Relaxed structures: R-3m Ba3P2O8(0001) on Pmc21 AlInN2(010) [wurtzite (10-10)]

2 cells of Ba3P2O8(0001) on 3 of AlInN2(010), with [1-210] along [001]; the film is strained by +2.1% and −3.7% in the plane and +0.9% along its normal. The learned potential PET-MAD placed the film on the substrate, for up to three pairs of terminations. DFT then relaxed up to 6 Å on each side of the interface, with the rest of the substrate held and the rest of the film rigid, and the same atoms of each slab alone.

The interface (24 Al, 18 Ba, 24 In, 48 N, 48 O and 12 P atoms), relaxed in r2SCAN+rVV10:
174
Lattice="0 5.3682 0 -9.8641 0 0 0 0 56" pbc="T T F"
N -6.577 3.134 6.828
N -3.288 3.134 6.828
N 0 3.134 6.828
In -6.578 5.17 6.987
In -3.29 5.17 6.987
In -0.002 5.17 6.987
Al -8.22 2.661 7.611
Al -4.932 2.661 7.611
Al -1.644 2.661 7.611
N -8.222 0.783 7.85
N -4.934 0.783 7.85
N -1.646 0.783 7.85
N -8.221 3.475 9.376
N -4.933 3.475 9.376
N -1.645 3.475 9.376
Al -8.22 5.346 9.591
Al -4.932 5.346 9.591
Al -1.644 5.346 9.591
N -6.577 0.509 10.406
N -3.289 0.509 10.406
N -0.001 0.509 10.406
In -6.577 2.694 10.471
In -3.289 2.694 10.471
In -0.001 2.694 10.471
In -6.576 5.364 12.501
In -3.288 5.364 12.501
In 0 5.364 12.501
N -6.576 3.183 12.581
N -3.288 3.183 12.581
N 0 3.183 12.581
Al -8.22 2.673 13.444
Al -4.932 2.673 13.444
Al -1.644 2.673 13.444
N -8.22 0.796 13.597
N -4.932 0.796 13.597
N -1.644 0.796 13.597
N -8.22 3.481 15.141
N -4.932 3.481 15.141
N -1.644 3.481 15.141
Al -8.22 5.357 15.293
Al -4.932 5.357 15.293
Al -1.644 5.357 15.293
N -6.576 0.499 16.157
N -3.288 0.499 16.157
N 0 0.499 16.157
In -6.576 2.68 16.236
In -3.288 2.68 16.236
In 0 2.68 16.236
N -6.576 3.183 18.343
N -3.288 3.183 18.343
N 0 3.183 18.343
In -6.576 5.364 18.263
In -3.288 5.364 18.263
In 0 5.364 18.263
Al -8.22 2.673 19.206
Al -4.932 2.673 19.206
Al -1.644 2.673 19.206
N -8.22 0.796 19.359
N -4.932 0.796 19.359
N -1.644 0.796 19.359
N -8.22 3.481 20.903
N -4.932 3.481 20.903
N -1.644 3.481 20.903
Al -8.22 5.357 21.055
Al -4.932 5.357 21.055
Al -1.644 5.357 21.055
N -6.576 0.499 21.919
N -3.288 0.499 21.919
N 0 0.499 21.919
In -6.576 2.68 21.998
In -3.288 2.68 21.998
In 0 2.68 21.998
In -9.858 0.005 24.022
In -6.578 0.003 24.022
In -3.286 5.367 24.037
N -9.839 3.194 24.107
N -6.595 3.193 24.109
N -3.287 3.182 24.11
Al -4.964 2.664 24.918
Al -1.607 2.666 24.916
Al -8.218 2.655 25.004
N -8.217 0.78 25.092
N -4.933 0.794 25.11
N -1.64 0.797 25.106
N -1.635 3.464 26.647
N -4.934 3.459 26.66
Al -8.221 0.003 26.833
N -8.216 3.455 26.755
Al -4.98 5.343 26.847
Al -1.585 5.346 26.845
In -3.279 2.375 27.356
N -3.283 0.362 27.61
N -9.833 0.514 27.656
N -6.601 0.503 27.657
In -6.513 2.609 27.751
In -0.062 2.625 27.763
O -0.757 2.794 29.999
Ba -3.292 4.394 30.019
Ba -8.218 0.998 30.078
O -5.828 2.642 30.154
O -3.554 1.661 30.547
O -8.45 3.836 30.541
O -5.597 0.176 30.663
O -0.736 5.205 30.694
P -0.076 3.847 30.948
P -5.034 1.567 30.975
O -0.214 3.497 32.437
O -5.15 1.818 32.492
Ba -1.798 1.391 32.563
Ba -6.678 4.012 32.567
O -8.213 1.162 32.669
O -3.292 4.209 32.652
P -8.305 1.288 34.191
P -3.371 4.103 34.178
O -9.788 1.299 34.649
O -7.612 2.572 34.696
O -2.671 2.827 34.693
O -4.849 4.092 34.65
O -7.587 0.057 34.802
O -2.652 5.339 34.777
Ba -5.067 1.354 35.23
Ba -0.135 4.038 35.23
Ba -1.793 1.352 36.982
Ba -6.725 4.036 36.982
O -9.097 0.101 37.502
O -9.106 2.605 37.507
O -4.165 2.785 37.502
O -4.174 5.289 37.507
O -6.911 1.347 37.566
O -1.979 4.031 37.566
P -8.384 1.354 38.058
P -3.452 4.038 38.058
O -1.718 1.348 39.649
O -8.425 1.354 39.593
Ba -5.074 1.353 39.62
O -6.651 4.032 39.649
O -3.492 4.038 39.593
Ba -0.142 4.037 39.62
P -1.761 1.35 41.182
P -6.693 4.034 41.182
O -1.041 0.098 41.737
O -3.234 1.359 41.672
O -1.047 2.602 41.739
O -5.973 2.782 41.737
O -8.166 4.043 41.672
O -5.98 5.286 41.739
Ba -8.355 1.354 42.26
Ba -3.423 4.038 42.26
Ba -5.081 1.352 44.012
Ba -0.149 4.036 44.012
O -2.521 0.101 44.532
O -2.53 2.605 44.537
O -7.453 2.785 44.532
O -7.462 5.289 44.537
O -0.335 1.347 44.596
O -5.267 4.031 44.596
P -1.809 1.354 45.081
P -6.741 4.038 45.081
O -4.989 1.345 46.646
O -1.85 1.352 46.62
O -6.782 4.036 46.62
O -0.057 4.029 46.646
Ba -8.392 1.357 46.674
Ba -3.459 4.041 46.674
P -5.065 1.353 48.188
P -0.133 4.037 48.188
O -6.542 1.352 48.659
O -1.61 4.036 48.659
O -4.368 0.106 48.766
O -4.373 2.606 48.759
O -9.3 2.79 48.766
O -9.305 5.29 48.759
Ba -1.822 1.353 49.169
Ba -6.755 4.037 49.169

The strained slab of R-3m Ba3P2O8(0001) alone (18 Ba, 48 O and 12 P atoms), relaxed in r2SCAN+rVV10:
78
Lattice="0 5.3682 0 -9.8641 0 0 0 0 33.6" pbc="T T F"
Ba -8.292 1.354 7.26
Ba -3.36 4.038 7.26
O -5.746 0.102 7.635
O -5.748 2.603 7.636
O -0.814 2.787 7.634
O -0.816 5.288 7.637
O -3.576 1.354 7.761
O -8.508 4.039 7.761
P -5.057 1.353 8.218
P -0.125 4.037 8.219
Ba -1.714 1.356 9.743
Ba -6.646 4.038 9.743
O -8.281 1.353 9.8
O -5.152 1.352 9.758
O -3.349 4.036 9.8
O -0.22 4.035 9.758
P -8.314 1.353 11.341
P -3.382 4.037 11.341
O -9.785 1.353 11.832
O -4.853 4.037 11.832
O -7.596 0.097 11.882
O -7.597 2.608 11.882
O -2.664 2.782 11.882
O -2.665 5.293 11.881
Ba -5.066 1.354 12.408
Ba -0.134 4.038 12.408
Ba -1.792 1.351 14.159
Ba -6.724 4.036 14.159
O -9.096 0.101 14.679
O -6.911 1.347 14.744
O -9.105 2.605 14.684
O -4.164 2.785 14.679
O -1.979 4.031 14.744
O -4.173 5.289 14.684
P -8.384 1.353 15.236
P -3.452 4.037 15.236
O -1.718 1.348 16.826
O -8.424 1.353 16.77
Ba -5.074 1.353 16.798
O -6.65 4.032 16.826
O -3.492 4.037 16.77
Ba -0.141 4.037 16.798
P -1.76 1.35 18.36
P -6.692 4.034 18.36
O -3.233 1.359 18.85
O -8.166 4.043 18.85
O -1.041 0.098 18.914
O -1.047 2.602 18.916
O -5.973 2.782 18.914
O -5.979 5.286 18.916
Ba -8.354 1.354 19.438
Ba -3.422 4.038 19.438
Ba -5.08 1.351 21.189
Ba -0.148 4.036 21.189
O -2.52 0.101 21.709
O -2.529 2.605 21.714
O -7.452 2.785 21.709
O -7.461 5.289 21.714
O -0.335 1.347 21.773
O -5.267 4.031 21.773
P -1.809 1.353 22.258
P -6.741 4.037 22.258
O -4.988 1.345 23.824
O -1.849 1.352 23.798
O -6.781 4.036 23.798
O -0.056 4.029 23.824
Ba -8.391 1.357 23.851
Ba -3.459 4.041 23.851
P -5.065 1.352 25.365
P -0.133 4.037 25.365
O -6.542 1.351 25.836
O -1.609 4.036 25.836
O -4.368 0.105 25.943
O -4.372 2.606 25.936
O -9.3 2.789 25.943
O -9.304 5.29 25.936
Ba -1.822 1.353 26.346
Ba -6.754 4.037 26.346
